Relaxed surfaces of CdBr2 (P-3m1)

Miller indices refer to the conventional cell with roughly a = 4.0 Å, c = 6.3 Å. A slab's termination, or an adsorbate's site, needn't be the most stable one. Unless it was free, the lattice is the bulk crystal's, which may come from another functional.

A (0001) slab (4 Br and 2 Cd atoms), relaxed in r2SCAN+rVV10:
6
Lattice="3.9796 0 0 -1.9898 3.4464 0 0 0 23.7979" pbc="T T F"
Br 1.99 1.149 7.19
Cd 0 0 8.757
Br 0 2.298 10.325
Br 1.99 1.149 13.473
Cd 0 0 15.04
Br 0 2.298 16.608

A (01-13) slab (18 Br and 9 Cd atoms), relaxed in r2SCAN+rVV10:
27
Lattice="3.9796 0 0 -1.9898 12.0985 0 0 0 30.184" pbc="T T F"
Br 1.99 1.636 7.269
Cd 1.99 11.96 8.246
Br 0 10.2 8.328
Br 0 4.725 8.936
Cd 1.99 2.952 9.706
Br 0 1.194 10.6
Br 1.99 7.706 10.723
Cd 0 5.92 11.469
Br 1.99 4.132 12.23
Br 0 10.641 12.541
Cd 1.99 8.842 13.266
Br 0 7.051 14.016
Br 0 1.485 14.375
Cd 0 11.781 15.092
Br 1.99 9.979 15.809
Br 1.99 4.413 16.168
Cd 0 2.622 16.918
Br 1.99 0.822 17.643
Br 0 7.332 17.954
Cd 1.99 5.543 18.715
Br 0 3.758 19.461
Br 1.99 10.27 19.584
Cd 0 8.511 20.478
Br 1.99 6.739 21.248
Br 1.99 1.264 21.856
Cd 1.99 11.602 21.938
Br 0 9.827 22.915

A (10-13) slab (18 Br and 9 Cd atoms), relaxed in r2SCAN+rVV10:
27
Lattice="3.9796 0 0 1.9898 12.0985 0 0 0 32.5703" pbc="T T F"
Br 3.98 1.181 7.621
Br 3.98 9.659 8.958
Cd 1.99 0.294 9.135
Br 1.99 6.704 10.741
Cd 1.99 9.486 10.914
Br 3.98 0.145 11.138
Br 3.98 3.734 12.521
Cd 3.98 6.51 12.678
Br 3.98 9.279 12.847
Br 1.99 0.795 14.353
Cd 1.99 3.567 14.471
Br 1.99 6.338 14.62
Br 1.99 9.953 16.161
Cd 3.98 0.635 16.285
Br 3.98 3.415 16.409
Br 3.98 7.031 17.951
Cd 3.98 9.802 18.099
Br 1.99 0.475 18.217
Br 1.99 4.09 19.724
Cd 1.99 6.858 19.892
Br 1.99 9.635 20.049
Br 3.98 1.125 21.432
Cd 3.98 3.883 21.656
Br 3.98 6.665 21.829
Cd 1.99 0.976 23.435
Br 1.99 3.709 23.612
Br 3.98 0.089 24.949

A (01-12) slab (14 Br and 7 Cd atoms), relaxed in r2SCAN+rVV10:
21
Lattice="3.9796 0 0 0 9.3266 0 0 0 29.0792" pbc="T T F"
Br 1.99 1.754 7.219
Br 1.99 7.405 7.592
Cd 0 9.152 7.838
Br 0 4.457 9.463
Cd 1.99 2.57 9.864
Br 0 0.671 10.408
Br 1.99 7.018 11.81
Cd 0 5.116 12.176
Br 1.99 3.221 12.58
Br 0 0.218 14.183
Cd 1.99 7.641 14.54
Br 0 5.738 14.896
Br 1.99 2.735 16.499
Cd 0 0.84 16.903
Br 1.99 8.265 17.269
Br 0 5.284 18.671
Cd 1.99 3.386 19.215
Br 0 1.499 19.616
Cd 0 6.131 21.241
Br 1.99 7.877 21.487
Br 1.99 4.202 21.86

A (0001) slab (6 Br and 3 Cd atoms), relaxed in r2SCAN+rVV10 with the first 3 atoms held:
9
Lattice="3.9796 0 0 -1.9898 3.4464 0 0 0 30.0808" pbc="T T F"
Br 1.99 1.149 13.473
Cd 0 0 15.04
Br 0 2.298 16.608
Br 1.99 1.149 7.19
Cd 0 0 8.757
Br 0 2.298 10.325
Br 1.99 1.149 19.756
Cd 0 0 21.323
Br 0 2.298 22.891
